Relaxed structures: Pca21 HfO2(110) on I-42d AgAlTe2(110)

3 cells of HfO2(110) on 2 of AgAlTe2(110), with [1-11] along [1-10]; the film is strained by +1.8% and −3.1% in the plane and +0.8% along its normal. The learned potential PET-MAD placed the film on the substrate, for up to three pairs of terminations. DFT then relaxed up to 6 Å on each side of the interface, with the rest of the substrate held and the rest of the film rigid, and the same atoms of each slab alone.

The interface (18 Ag, 18 Al, 60 Hf, 120 O and 36 Te atoms), relaxed in r2SCAN+rVV10:
252
Lattice="5.355 7.1874 0 -9.6467 7.1874 0 0 0 51.2" pbc="T T F"
Te 0.201 2.845 6.616
Te -1.945 10.032 6.616
Te -4.881 6.291 7.263
Te 2.62 6.29 7.263
Ag -0.341 0.499 7.884
Al 2.142 3.804 7.878
Ag -2.487 7.686 7.884
Al -0.003 10.992 7.878
Ag -0.656 3.458 9.165
Ag -2.802 10.646 9.165
Te -3.523 2.705 9.354
Al -5.912 7.269 9.442
Al 1.588 7.269 9.442
Te -5.669 9.892 9.354
Te -8.35 6.293 9.589
Te -0.849 6.293 9.589
Te -4.636 6.362 11.577
Te 2.865 6.362 11.577
Al 0 0 11.668
Ag -4.823 3.594 11.668
Ag 2.677 3.594 11.668
Al -2.146 7.187 11.668
Te 0.079 2.622 11.759
Te -2.067 9.81 11.759
Te -0.994 6.216 13.818
Te -3.14 13.403 13.818
Al -1.073 3.594 13.909
Ag -5.896 7.187 13.909
Ag 1.605 7.187 13.909
Al -3.219 10.781 13.909
Te -3.563 2.768 14
Te -5.709 9.956 14
Ag 0 0 16.149
Te 0.187 2.768 16.059
Al -4.823 3.594 16.149
Al 2.677 3.594 16.149
Ag -2.146 7.187 16.149
Te -1.959 9.956 16.059
Te -4.745 6.216 16.24
Te 2.756 6.216 16.24
Te -5.818 9.81 18.299
Te 1.683 9.81 18.299
Ag -1.073 3.594 18.39
Al -5.896 7.187 18.39
Al 1.605 7.187 18.39
Ag -3.219 10.781 18.39
Te -8.386 6.362 18.481
Te -0.886 6.362 18.481
Te 2.898 6.337 20.543
Ag 0.337 10.839 20.475
Ag 2.645 3.58 20.615
Te -4.674 6.387 20.572
Al -2.177 7.198 20.606
Te 0.055 2.593 20.723
Al -9.595 7.153 20.676
Te -2.195 9.817 20.8
Te -0.987 6.186 22.693
Te -3.748 2.792 22.807
Al -1.265 3.562 22.79
Ag 1.634 7.24 22.842
Te -5.747 9.869 22.915
Te -3.019 13.404 22.857
Al -3.29 10.782 23.02
Ag -5.605 7.089 23.163
Ag -2.796 7.268 24.422
Ag 4.721 7.352 24.484
Al 2.337 3.514 24.857
Te -0.227 2.832 25.025
Al -4.676 3.492 25.146
Te -1.922 9.838 25.116
Te 2.436 6.078 25.237
Te -4.865 6.028 25.649
O -6.888 9.883 26.276
O -3.809 2.927 26.509
O -1.332 7.753 27.771
O 3.709 7.939 27.832
O -6.236 7.772 27.944
O -4.11 10.779 27.881
Hf -2.649 6.248 27.986
O -8.68 8.005 27.973
Hf -2.823 2.396 28.075
Hf 2.4 6.291 28.146
O -3.718 7.99 28.105
Hf -7.285 9.515 28.092
O -1.831 4.316 28.234
Hf -7.538 6.26 28.16
O 1.265 7.987 28.248
Hf -2.551 9.657 28.155
O -1.412 11.524 28.263
O 2.986 4.373 28.514
O 0.597 5.718 28.971
O -4.319 5.764 29.081
O -3.937 13.087 29.146
Hf -0.393 0.696 29.507
Hf -0.205 7.736 29.535
Hf -5.007 7.818 29.616
Hf -4.929 11.353 29.63
O 0.879 2.68 29.721
Hf -0.461 4.229 29.805
Hf -5.423 4.27 29.828
O 1.317 10.015 29.756
O -1.836 6.438 29.945
O -1.241 9.504 29.892
O -1.602 2.322 29.994
O -6.744 6.446 30.007
O 3.247 6.627 30.004
O -6.234 9.442 29.954
O -3.733 9.613 30.048
O 0.609 7.316 31.374
O -9.373 7.377 31.412
O -6.206 11.577 31.434
O -1.587 4.395 31.482
O -4.418 7.256 31.468
O -1.219 11.573 31.485
Hf -2.901 2.735 31.64
O -4.07 4.589 31.616
O 0.92 4.601 31.558
Hf -7.521 9.965 31.619
O -3.701 11.771 31.567
Hf -2.522 9.922 31.692
Hf -7.734 6.218 31.842
Hf -2.715 6.187 31.846
Hf 2.319 6.201 31.794
O -1.889 8.087 32.24
O -6.904 8.126 32.262
O 3.073 8.117 32.31
O 0.322 2.422 32.726
O 0.645 9.589 32.703
O -4.306 9.588 32.778
Hf -5.295 4.352 33.268
Hf -0.294 4.352 33.268
Hf -4.94 11.54 33.268
Hf -0.499 0.664 33.397
Hf -5.145 7.851 33.397
Hf -0.145 7.851 33.397
O -2.151 3.298 33.617
O -6.473 6.029 33.55
O -1.473 6.029 33.55
O 3.528 6.029 33.55
O -6.797 10.486 33.617
O -1.796 10.486 33.617
O -3.959 6.134 33.657
O 1.041 6.134 33.657
O -3.605 13.322 33.657
O -4.654 3.809 35.105
O 0.347 3.809 35.105
O -6.363 8.158 35.081
O -1.363 8.158 35.081
O 3.638 8.158 35.081
O -4.299 10.996 35.105
O 0.782 1.109 35.194
O -3.864 8.296 35.194
O 1.136 8.296 35.194
Hf -7.688 6.49 35.316
Hf -2.687 6.49 35.316
Hf 2.314 6.49 35.316
Hf -2.882 2.764 35.45
Hf -7.528 9.951 35.45
Hf -2.528 9.951 35.45
O -2.104 4.669 35.958
O 2.896 4.669 35.958
O -1.75 11.856 35.958
O -4.499 6.148 36.399
O 0.501 6.148 36.399
O -4.145 13.335 36.399
Hf -0.464 0.904 36.914
Hf -5.111 8.092 36.914
Hf -0.11 8.092 36.914
Hf -5.315 4.403 37.043
Hf -0.315 4.403 37.043
Hf -4.961 11.591 37.043
O -1.643 2.581 37.197
O -6.289 9.768 37.197
O -1.288 9.768 37.197
O 0.871 2.686 37.303
O -6.967 7.038 37.263
O -1.966 7.038 37.263
O 3.034 7.038 37.263
O -3.775 9.874 37.303
O 1.226 9.874 37.303
O -1.532 4.71 38.728
O 3.468 4.71 38.728
O -1.178 11.897 38.728
O 0.177 0.361 38.751
O -4.034 4.848 38.84
O 0.966 4.848 38.84
O -4.469 7.549 38.751
O 0.531 7.549 38.751
O -3.68 12.036 38.84
Hf -2.857 3.043 38.962
Hf 2.143 3.043 38.962
Hf -2.503 10.23 38.962
Hf -7.698 6.503 39.096
Hf -2.698 6.503 39.096
Hf 2.303 6.503 39.096
O -6.92 8.408 39.604
O -1.92 8.408 39.604
O 3.081 8.408 39.604
O 0.331 2.703 40.051
O -4.315 9.89 40.051
O 0.686 9.89 40.051
Hf -5.303 4.657 40.52
Hf -0.303 4.657 40.52
Hf -4.949 11.844 40.52
Hf -0.469 0.928 40.662
Hf -5.115 8.116 40.662
Hf -0.115 8.116 40.662
O -6.461 6.333 40.844
O -1.461 6.333 40.844
O 3.54 6.333 40.844
O -2.14 3.575 40.913
O -6.786 10.762 40.913
O -1.785 10.762 40.913
O -3.953 6.409 40.972
O 1.048 6.409 40.972
O -3.598 13.596 40.972
O -1.667 1.279 42.366
O -4.596 4.161 42.371
O 0.404 4.161 42.371
O -6.314 8.466 42.366
O -1.313 8.466 42.366
O -4.242 11.348 42.371
O 0.8 1.354 42.464
O -3.846 8.541 42.464
O 1.155 8.541 42.464
Hf -7.641 6.784 42.749
Hf -2.641 6.784 42.749
Hf 2.36 6.784 42.749
Hf -2.865 3.013 42.807
Hf 2.135 3.013 42.807
Hf -2.511 10.201 42.807
O -2.052 4.919 43.173
O 2.949 4.919 43.173
O -1.697 12.106 43.173
O -4.296 6.406 44.038
O 0.705 6.406 44.038
O -3.941 13.593 44.038
Hf -0.5 1.214 44.1
Hf -5.302 4.571 44.145
Hf -0.301 4.571 44.145
Hf -5.146 8.401 44.1
Hf -0.146 8.401 44.1
Hf -4.948 11.758 44.145
O -1.593 2.896 44.415
O -6.239 10.083 44.415
O -1.239 10.083 44.415
O -6.72 7.253 44.514
O -1.719 7.253 44.514
O 3.281 7.253 44.514
O 0.831 2.962 44.57
O -3.815 10.149 44.57
O 1.186 10.149 44.57

The strained slab of Pca21 HfO2(110) alone (60 Hf and 120 O atoms), relaxed in r2SCAN+rVV10:
180
Lattice="5.355 7.1874 0 -9.6467 7.1874 0 0 0 30.24" pbc="T T F"
O -6.416 7.862 6.737
O -1.416 7.862 6.737
O 3.585 7.862 6.737
O -4.506 3.53 6.76
O 0.495 3.531 6.759
O -4.151 10.718 6.76
O -8.851 7.981 6.943
O -3.851 7.981 6.943
O 1.15 7.981 6.943
Hf -2.968 2.415 7.219
Hf -7.658 6.314 7.179
Hf -2.658 6.314 7.179
Hf 2.343 6.314 7.179
Hf -7.614 9.603 7.219
Hf -2.614 9.603 7.219
O -1.988 4.385 7.27
O 3.012 4.385 7.271
O -1.634 11.572 7.271
O -4.459 5.877 8.074
O 0.541 5.877 8.074
O -4.105 13.064 8.074
Hf -0.479 0.647 8.516
Hf -5.315 4.096 8.524
Hf -0.314 4.096 8.524
Hf -5.125 7.834 8.516
Hf -0.125 7.834 8.516
Hf -4.96 11.284 8.524
O -1.65 2.337 8.859
O -6.939 6.693 8.95
O -1.938 6.692 8.95
O 3.063 6.692 8.95
O -6.296 9.524 8.859
O -1.296 9.524 8.859
O 0.878 2.383 8.971
O -3.768 9.57 8.971
O 1.233 9.57 8.971
O -1.546 4.432 10.344
O -6.192 11.619 10.344
O -1.192 11.619 10.344
O -9.477 7.269 10.383
O -4.477 7.268 10.383
O 0.524 7.268 10.383
O -4.05 4.55 10.498
O 0.95 4.55 10.498
O -3.696 11.738 10.498
Hf -2.85 2.771 10.642
Hf -7.497 9.958 10.642
Hf -2.496 9.958 10.642
Hf -7.734 6.179 10.795
Hf -2.734 6.179 10.795
Hf 2.267 6.179 10.795
O -6.937 8.112 11.243
O -1.937 8.112 11.243
O 3.064 8.112 11.243
O 0.314 2.41 11.706
O -4.332 9.597 11.706
O 0.669 9.597 11.706
Hf -5.296 4.351 12.205
Hf -0.296 4.351 12.205
Hf -4.942 11.538 12.205
Hf -0.501 0.662 12.334
Hf -5.147 7.85 12.334
Hf -0.146 7.85 12.334
O -6.475 6.028 12.488
O -1.474 6.028 12.488
O 3.526 6.028 12.488
O -2.152 3.297 12.554
O -3.961 6.133 12.594
O 1.04 6.133 12.594
O -6.798 10.484 12.554
O -1.798 10.484 12.554
O -3.606 13.32 12.594
O -4.655 3.808 14.042
O 0.345 3.808 14.042
O -6.364 8.156 14.019
O -1.364 8.156 14.019
O 3.637 8.156 14.019
O -4.301 10.995 14.042
O 0.78 1.108 14.131
O -3.866 8.295 14.131
O 1.135 8.295 14.131
Hf -7.689 6.489 14.253
Hf -2.688 6.489 14.253
Hf 2.312 6.489 14.253
Hf -2.884 2.762 14.387
Hf -7.53 9.95 14.387
Hf -2.529 9.95 14.387
O -2.106 4.668 14.895
O 2.895 4.668 14.895
O -1.751 11.855 14.895
O -4.501 6.147 15.337
O 0.5 6.147 15.337
O -4.146 13.334 15.337
Hf -0.466 0.903 15.851
Hf -5.112 8.091 15.851
Hf -0.111 8.091 15.851
Hf -5.317 4.402 15.98
Hf -0.316 4.402 15.98
Hf -4.962 11.589 15.98
O -1.644 2.58 16.134
O -6.29 9.767 16.134
O -1.29 9.767 16.134
O 0.87 2.685 16.24
O -6.968 7.037 16.2
O -1.968 7.037 16.2
O 3.033 7.036 16.2
O -3.776 9.873 16.24
O 1.224 9.873 16.24
O 0.175 0.36 17.688
O -1.534 4.709 17.665
O 3.467 4.709 17.665
O -4.471 7.548 17.688
O 0.53 7.548 17.688
O -1.179 11.896 17.665
O -4.036 4.847 17.777
O 0.965 4.847 17.777
O -3.681 12.035 17.777
Hf -2.859 3.041 17.899
Hf 2.142 3.041 17.899
Hf -2.504 10.229 17.899
Hf -7.7 6.502 18.033
Hf -2.699 6.502 18.033
Hf 2.301 6.502 18.033
O -6.922 8.407 18.541
O -1.921 8.407 18.541
O 3.079 8.407 18.541
O 0.33 2.702 18.988
O -4.316 9.889 18.988
O 0.684 9.889 18.988
Hf -5.305 4.656 19.457
Hf -0.304 4.656 19.457
Hf -4.95 11.843 19.457
Hf -0.471 0.927 19.599
Hf -5.117 8.114 19.599
Hf -0.116 8.114 19.599
O -2.141 3.574 19.85
O -6.463 6.332 19.781
O -1.462 6.332 19.781
O 3.538 6.332 19.781
O -6.787 10.761 19.85
O -1.787 10.761 19.85
O -3.954 6.407 19.909
O 1.047 6.407 19.909
O -3.599 13.595 19.909
O -1.669 1.277 21.303
O -4.598 4.16 21.309
O 0.403 4.16 21.309
O -6.315 8.465 21.303
O -1.314 8.465 21.303
O -4.243 11.347 21.309
O 0.799 1.352 21.401
O -3.847 8.54 21.401
O 1.153 8.54 21.401
Hf -2.867 3.012 21.744
Hf 2.134 3.012 21.744
Hf -7.643 6.783 21.686
Hf -2.642 6.783 21.686
Hf 2.359 6.783 21.686
Hf -2.513 10.199 21.744
O -2.053 4.918 22.11
O 2.947 4.918 22.11
O -1.699 12.105 22.11
Hf -0.502 1.213 23.037
O -4.297 6.405 22.975
O 0.703 6.405 22.975
Hf -5.148 8.4 23.037
Hf -0.147 8.4 23.037
O -3.943 13.592 22.975
Hf -5.303 4.57 23.082
Hf -0.303 4.57 23.082
Hf -4.949 11.757 23.082
O -1.595 2.895 23.352
O -6.241 10.082 23.352
O -1.24 10.082 23.352
O 0.83 2.96 23.507
O -6.721 7.252 23.451
O -1.72 7.252 23.451
O 3.28 7.252 23.451
O -3.816 10.148 23.507
O 1.184 10.148 23.507

The interface (18 Ag, 18 Al, 60 Hf, 120 O and 36 Te atoms), relaxed in r2SCAN+rVV10:
252
Lattice="5.355 7.1874 0 -9.6467 7.1874 0 0 0 51.84" pbc="T T F"
Te 0.201 2.845 6.805
Te -1.945 10.032 6.805
Te -4.881 6.291 7.452
Te 2.62 6.29 7.452
Ag -0.341 0.499 8.073
Al 2.142 3.804 8.067
Ag -2.487 7.686 8.073
Al -0.003 10.992 8.067
Ag -0.656 3.458 9.354
Ag -2.802 10.646 9.354
Te -3.523 2.705 9.543
Te -5.669 9.892 9.543
Al -5.912 7.269 9.631
Al 1.588 7.269 9.631
Te -8.35 6.293 9.778
Te -0.849 6.293 9.778
Te -4.636 6.362 11.766
Te 2.865 6.362 11.766
Al 0 0 11.857
Te 0.079 2.622 11.948
Ag -4.823 3.594 11.857
Ag 2.677 3.594 11.857
Al -2.146 7.187 11.857
Te -2.067 9.81 11.948
Te -0.994 6.216 14.007
Te -3.14 13.403 14.007
Al -1.073 3.594 14.098
Ag -5.896 7.187 14.098
Ag 1.605 7.187 14.098
Al -3.219 10.781 14.098
Te -3.563 2.768 14.189
Te -5.709 9.956 14.189
Te 0.187 2.768 16.247
Te -1.959 9.956 16.247
Ag 0 0 16.338
Al -4.823 3.594 16.338
Al 2.677 3.594 16.338
Ag -2.146 7.187 16.338
Te -4.745 6.216 16.429
Te 2.756 6.216 16.429
Te -5.818 9.81 18.488
Te 1.683 9.81 18.488
Ag -1.073 3.594 18.579
Al -5.896 7.187 18.579
Al 1.605 7.187 18.579
Ag -3.219 10.781 18.579
Te -8.386 6.362 18.67
Te -0.886 6.362 18.67
Ag 0.295 10.937 20.586
Te 2.951 6.234 20.651
Te -4.695 6.461 20.796
Al -2.156 7.15 20.814
Al -9.602 7.193 20.837
Te 0.136 2.624 20.914
Te -2.171 9.77 20.913
Ag -6.851 10.627 21.099
Ag 1.537 7.287 22.733
Te -3.598 2.824 22.77
Te -3.002 13.396 22.938
Te -1.012 6.17 22.966
Al -3.334 10.787 23.043
Al -1.091 3.527 23.084
Ag -5.755 7.495 23.158
Te -5.749 10.183 23.745
Ag -3.026 7.191 24.542
Ag 4.722 7.281 24.614
Al 0.451 10.717 24.887
Te 0.353 2.567 24.991
Te -2.024 9.758 25.04
Te 2.363 6.207 25.217
Te -5.236 6.031 25.573
O 1.281 10.008 26.169
Al -5.814 11.564 26.27
O -4.229 11.914 26.961
O 0.423 4.723 27.5
O -7.312 8.114 27.737
Hf 1.107 2.789 27.755
O -2.225 8.178 27.82
O -6.653 10.986 27.756
Hf -8.613 6.445 27.892
Hf 1.283 6.475 27.865
Hf -3.547 6.64 27.9
O 2.765 8.094 27.934
Hf -3.172 10.027 27.908
O -4.663 8.339 28.011
Hf 1.749 9.798 27.977
O -1.924 11.609 28.036
O -0.062 0.954 28.081
O -2.642 4.493 28.076
O 0.27 8.167 28.076
O -4.926 6.115 29.448
O 2.543 6.122 29.441
Hf -6.109 7.998 29.441
O 0.26 3.268 29.521
O -7.457 6.388 29.549
O 0.554 10.508 29.479
O -4.311 10.554 29.464
O -4.565 13.22 29.537
O -2.423 6.438 29.581
Hf 3.898 7.857 29.596
Hf -1.045 7.99 29.629
Hf -1.361 4.526 29.675
O 0.022 6.124 29.693
Hf -5.993 11.586 29.799
Hf -0.992 11.734 29.818
O -1.996 9.783 29.947
O -2.295 2.562 30.002
O -6.92 9.733 30.11
O 0.233 1.063 30.843
O -4.424 8.286 30.785
O 0.661 8.292 30.843
Hf 1.283 6.324 31.337
Hf -3.729 6.4 31.299
Hf -3.343 13.57 31.327
Hf 1.058 2.82 31.43
Hf -3.57 9.998 31.419
Hf 1.457 10.065 31.403
O -2.557 4.641 31.472
O -2.217 11.788 31.538
O 2.436 4.6 31.553
O 3.125 7.39 31.607
O -4.752 11.7 31.648
O -0.079 4.536 31.703
O -5.074 4.597 31.674
O -6.89 7.419 31.655
O -1.929 7.527 31.661
O -2.684 2.542 33.101
O -4.393 6.891 33.124
O 0.608 6.891 33.124
O -7.33 9.73 33.101
O -2.329 9.73 33.101
O -4.039 14.078 33.124
O -0.182 2.404 33.213
O -4.828 9.591 33.213
O 0.172 9.591 33.213
Hf -1.359 4.209 33.335
Hf -6.005 11.397 33.335
Hf -1.005 11.397 33.335
Hf -6.165 7.936 33.469
Hf -1.164 7.936 33.469
Hf 3.837 7.936 33.469
O -6.943 6.031 33.977
O -1.942 6.031 33.977
O 3.058 6.031 33.977
O -4.548 4.552 34.419
O 0.453 4.552 34.419
O -4.193 11.739 34.419
Hf 1.064 2.608 34.933
Hf -3.582 9.796 34.933
Hf 1.419 9.796 34.933
Hf -3.732 6.297 35.062
Hf 1.269 6.297 35.062
Hf -3.377 13.484 35.062
O -7.404 8.119 35.216
O -2.404 8.119 35.216
O 2.597 8.119 35.216
O -0.271 0.826 35.322
O -2.08 3.662 35.282
O -4.918 8.014 35.322
O 0.083 8.014 35.322
O -6.726 10.85 35.282
O -1.726 10.85 35.282
O -7.514 5.99 36.747
O -2.514 5.99 36.747
O 2.487 5.99 36.747
O 0.423 3.151 36.77
O -4.223 10.339 36.77
O 0.778 10.338 36.77
O -5.013 5.851 36.859
O -0.012 5.851 36.859
O -4.658 13.039 36.859
Hf -6.19 7.657 36.981
Hf -1.189 7.657 36.981
Hf 3.811 7.657 36.981
Hf -1.349 4.197 37.115
Hf -5.995 11.384 37.115
Hf -0.994 11.384 37.115
O -2.127 2.291 37.623
O -6.773 9.479 37.623
O -1.772 9.479 37.623
O 0.269 0.812 38.065
O -4.377 8 38.065
O 0.623 8 38.065
Hf -3.766 6.056 38.579
Hf 1.234 6.056 38.579
Hf -3.412 13.243 38.579
Hf 1.085 2.557 38.708
Hf -3.562 9.745 38.708
Hf 1.439 9.745 38.708
O -2.588 4.379 38.862
O 2.413 4.379 38.862
O -6.911 7.11 38.928
O -1.91 7.11 38.928
O 3.09 7.11 38.928
O -2.234 11.567 38.862
O -5.102 4.274 38.968
O -0.101 4.274 38.968
O -4.748 11.461 38.968
O -2.693 2.253 40.393
O -4.399 6.598 40.432
O 0.602 6.598 40.432
O -7.339 9.441 40.393
O -2.338 9.441 40.393
O -4.044 13.785 40.432
O -0.198 2.108 40.496
O -4.844 9.296 40.496
O 0.156 9.296 40.496
Hf -1.363 3.935 40.598
Hf -6.009 11.122 40.598
Hf -1.009 11.122 40.598
Hf -6.164 7.612 40.739
Hf -1.164 7.612 40.739
Hf 3.837 7.612 40.739
O -6.936 5.719 41.32
O -1.936 5.719 41.32
O 3.065 5.719 41.32
O -4.514 4.274 41.671
O 0.486 4.274 41.671
O -4.16 11.461 41.671
Hf 1.036 2.339 42.221
Hf -3.61 9.526 42.221
Hf 1.39 9.526 42.221
Hf -3.751 5.959 42.522
Hf 1.249 5.959 42.522
O -7.44 7.81 42.51
O -2.439 7.81 42.51
O 2.561 7.81 42.51
Hf -3.397 13.146 42.522
O -2.014 3.307 42.556
O -6.66 10.495 42.556
O -1.659 10.495 42.556
O -0.271 0.569 42.653
O -4.917 7.757 42.653
O 0.084 7.757 42.653
O 0.527 2.984 44.007
O -4.119 10.171 44.007
O 0.882 10.171 44.007
Hf -6.27 7.33 44.116
Hf -1.27 7.33 44.116
Hf 3.731 7.33 44.116
O -7.515 5.687 44.176
O -5.079 5.655 44.152
O -2.514 5.687 44.176
O -0.078 5.655 44.152
O 2.486 5.687 44.176
O -4.725 12.842 44.152
Hf -1.242 3.77 44.274
Hf -5.888 10.957 44.274
Hf -0.887 10.957 44.274
O -1.73 1.918 45.044
O -6.377 9.105 45.044
O -1.376 9.105 45.044

The strained slab of Pca21 HfO2(110) alone (60 Hf and 120 O atoms), relaxed in r2SCAN+rVV10:
180
Lattice="5.355 7.1874 0 -9.6467 7.1874 0 0 0 32" pbc="T T F"
O -4.093 4.988 6.952
O 0.908 4.988 6.952
O -3.738 12.176 6.952
Hf -3.625 3.197 7.776
Hf 1.376 3.197 7.776
Hf -3.27 10.384 7.776
O -0.489 0.931 7.861
O -5.135 8.119 7.861
O -0.133 8.119 7.861
Hf -8.83 6.684 7.958
Hf -3.83 6.684 7.958
Hf 1.171 6.684 7.958
O -7.63 8.403 7.965
O -2.63 8.403 7.966
O 2.37 8.403 7.966
O -1.859 3.871 8.075
O -6.505 11.058 8.075
O -1.505 11.058 8.075
O -7.477 6.256 9.446
O -2.477 6.256 9.446
O 2.524 6.256 9.446
O -4.446 3.536 9.492
O 0.555 3.537 9.492
O -4.091 10.724 9.492
O -4.991 6.165 9.617
O 0.01 6.165 9.617
Hf -6.219 8.002 9.552
Hf -1.219 8.002 9.551
Hf 3.782 8.002 9.551
O -4.637 13.353 9.617
Hf -1.309 4.507 9.892
Hf -5.955 11.695 9.892
Hf -0.955 11.695 9.892
O -2.061 2.59 10.385
O -6.707 9.777 10.385
O -1.706 9.777 10.385
O 0.32 1.135 10.71
O -4.326 8.322 10.71
O 0.675 8.322 10.71
Hf -3.723 6.403 11.338
Hf 1.277 6.403 11.338
Hf -3.369 13.591 11.338
Hf 1.127 2.836 11.452
Hf -3.519 10.024 11.452
Hf 1.482 10.024 11.452
O -2.572 4.691 11.607
O 2.429 4.691 11.607
O -2.217 11.879 11.607
O -5.074 4.548 11.704
O -0.073 4.548 11.704
O -6.889 7.409 11.652
O -1.888 7.409 11.652
O 3.112 7.409 11.652
O -4.72 11.735 11.704
O -2.681 2.548 13.127
O -7.327 9.736 13.127
O -2.327 9.736 13.127
O -0.179 2.409 13.24
O -4.39 6.897 13.151
O 0.61 6.897 13.151
O -4.825 9.597 13.24
O 0.175 9.597 13.24
O -4.036 14.084 13.151
Hf -1.357 4.215 13.362
Hf -6.003 11.403 13.362
Hf -1.002 11.403 13.362
Hf -6.162 7.942 13.496
Hf -1.161 7.942 13.496
Hf 3.839 7.942 13.496
O -6.94 6.037 14.004
O -1.939 6.037 14.004
O 3.061 6.037 14.004
O -4.545 4.558 14.445
O 0.456 4.558 14.445
O -4.19 11.745 14.445
Hf 1.067 2.614 14.96
Hf -3.579 9.802 14.96
Hf 1.421 9.802 14.96
Hf -3.729 6.303 15.089
Hf 1.272 6.303 15.089
Hf -3.374 13.49 15.089
O -7.401 8.125 15.243
O -2.401 8.125 15.243
O 2.6 8.125 15.243
O -0.269 0.832 15.349
O -2.077 3.668 15.309
O -4.915 8.02 15.349
O 0.086 8.02 15.349
O -6.723 10.855 15.309
O -1.723 10.855 15.309
O 0.426 3.157 16.797
O -7.512 5.996 16.774
O -2.511 5.996 16.774
O 2.49 5.996 16.774
O -4.22 10.345 16.797
O 0.78 10.345 16.797
O -5.01 5.857 16.886
O -0.009 5.857 16.886
O -4.655 13.045 16.886
Hf -6.187 7.663 17.008
Hf -1.187 7.663 17.008
Hf 3.814 7.663 17.008
Hf -1.346 4.203 17.142
Hf -5.992 11.39 17.142
Hf -0.991 11.39 17.142
O -2.124 2.297 17.65
O -6.77 9.485 17.65
O -1.769 9.485 17.65
O 0.271 0.818 18.091
O -4.375 8.006 18.091
O 0.626 8.006 18.091
Hf -3.764 6.062 18.606
Hf 1.237 6.062 18.606
Hf -3.409 13.249 18.606
Hf 1.087 2.563 18.735
Hf -3.559 9.751 18.735
Hf 1.442 9.751 18.735
O -2.585 4.385 18.889
O 2.415 4.385 18.889
O -2.231 11.573 18.889
O -5.099 4.28 18.995
O -0.099 4.28 18.995
O -6.908 7.116 18.955
O -1.907 7.116 18.955
O 3.093 7.116 18.955
O -4.745 11.467 18.995
O -2.69 2.259 20.42
O -7.336 9.447 20.42
O -2.336 9.447 20.42
O -0.196 2.114 20.523
O -4.396 6.604 20.459
O 0.605 6.604 20.459
O -4.842 9.302 20.523
O 0.159 9.302 20.523
O -4.041 13.791 20.459
Hf -1.36 3.941 20.625
Hf -6.006 11.128 20.625
Hf -1.006 11.128 20.625
Hf -6.162 7.618 20.766
Hf -1.161 7.618 20.766
Hf 3.839 7.618 20.766
O -6.933 5.725 21.347
O -1.933 5.725 21.347
O 3.068 5.725 21.347
O -4.511 4.28 21.698
O 0.489 4.28 21.698
O -4.157 11.468 21.698
Hf 1.039 2.345 22.248
Hf -3.607 9.532 22.248
Hf 1.393 9.532 22.248
Hf -3.748 5.965 22.549
Hf 1.252 5.965 22.549
O -7.437 7.816 22.537
O -2.437 7.816 22.537
O 2.564 7.816 22.537
Hf -3.394 13.152 22.549
O -2.011 3.313 22.583
O -6.657 10.501 22.583
O -1.657 10.501 22.583
O -0.268 0.575 22.68
O -4.914 7.763 22.68
O 0.087 7.763 22.68
O 0.53 2.99 24.034
O -4.116 10.177 24.034
O 0.884 10.177 24.034
Hf -6.267 7.336 24.143
Hf -1.267 7.336 24.143
Hf 3.734 7.336 24.143
O -7.512 5.693 24.203
O -5.076 5.661 24.179
O -2.512 5.693 24.203
O -0.076 5.661 24.179
O 2.489 5.693 24.203
O -4.722 12.848 24.179
Hf -1.239 3.776 24.301
Hf -5.885 10.963 24.301
Hf -0.885 10.963 24.301
O -1.728 1.924 25.071
O -6.374 9.111 25.071
O -1.373 9.111 25.071
